Relaxed structures: P42/mnm GeO2(101) on C2/c ZnSiO3(100)

2 cells of GeO2(101) on 1 of ZnSiO3(100), with [10-1] along [001]; the film is strained by +3.5% and +0.5% in the plane and −1.2% along its normal. The learned potential PET-MAD placed the film on the substrate, for up to three pairs of terminations. DFT then relaxed up to 6 Å on each side of the interface, with the rest of the substrate held and the rest of the film rigid, and the same atoms of each slab alone.

The strained slab of P42/mnm GeO2(101) alone (32 Ge and 64 O atoms), relaxed in r2SCAN+rVV10:
96
Lattice="5.2836 0 0 0 9.1084 0 0 0 32" pbc="T T F"
O 1.525 0.424 6.789
O 4.167 4.13 6.789
O 1.525 4.976 6.79
O 4.168 8.685 6.789
Ge 3.018 0.64 7.66
Ge 0.376 3.912 7.661
Ge 3.018 5.195 7.661
Ge 0.378 8.467 7.66
O 4.117 1.868 8.328
O 1.474 2.681 8.326
O 4.115 6.426 8.326
O 1.475 7.237 8.327
O 2.748 0.159 9.385
O 0.107 4.395 9.386
O 2.749 4.71 9.386
O 0.109 8.951 9.385
Ge 4.2 1.184 10.063
Ge 1.558 3.368 10.061
Ge 4.2 5.739 10.061
Ge 1.559 7.922 10.062
O 0.437 2.033 10.781
O 3.078 2.521 10.78
O 0.437 6.586 10.781
O 3.078 7.073 10.782
O 4.285 0.286 11.718
O 1.642 4.265 11.718
O 4.286 4.84 11.716
O 1.642 8.82 11.719
Ge 0.512 1.138 12.435
Ge 3.154 3.415 12.433
Ge 0.512 5.692 12.435
Ge 3.154 7.969 12.433
O 2.038 1.988 13.146
O 4.677 2.565 13.144
O 2.038 6.542 13.146
O 4.677 7.12 13.144
O 0.568 0.285 14.099
O 3.213 4.262 14.1
O 0.568 4.84 14.099
O 3.213 8.817 14.1
Ge 2.094 1.138 14.812
Ge 4.735 3.415 14.811
Ge 2.094 5.692 14.812
Ge 4.735 7.969 14.811
O 3.62 1.988 15.524
O 0.974 2.565 15.522
O 3.62 6.542 15.524
O 0.974 7.12 15.522
O 2.15 0.285 16.476
O 4.794 4.262 16.477
O 2.15 4.84 16.476
O 4.794 8.817 16.477
Ge 3.675 1.138 17.19
Ge 1.033 3.415 17.188
Ge 3.675 5.692 17.19
Ge 1.033 7.969 17.188
O 5.201 1.988 17.901
O 2.556 2.565 17.899
O 5.201 6.542 17.901
O 2.556 7.12 17.899
O 3.731 0.285 18.854
O 1.092 4.262 18.855
O 3.731 4.84 18.854
O 1.092 8.817 18.855
Ge 5.256 1.138 19.567
Ge 2.614 3.415 19.566
Ge 5.256 5.692 19.567
Ge 2.614 7.969 19.566
O 1.483 1.987 20.282
O 4.126 2.566 20.28
O 1.483 6.541 20.282
O 4.126 7.12 20.28
O 0.044 0.247 21.219
O 2.687 4.305 21.216
O 0.044 4.801 21.219
O 2.687 8.859 21.216
Ge 1.566 1.089 21.94
Ge 4.206 3.46 21.94
Ge 1.566 5.644 21.94
Ge 4.206 8.015 21.94
O 3.025 2.108 22.612
O 0.383 2.442 22.613
O 3.025 6.662 22.612
O 0.383 6.996 22.613
O 1.645 0.41 23.671
O 4.286 4.14 23.672
O 1.645 4.964 23.671
O 4.286 8.694 23.672
Ge 2.739 1.64 24.342
Ge 0.098 2.91 24.341
Ge 2.739 6.194 24.342
Ge 0.098 7.464 24.341
O 4.234 1.846 25.214
O 1.593 2.705 25.214
O 4.234 6.401 25.214
O 1.593 7.259 25.214
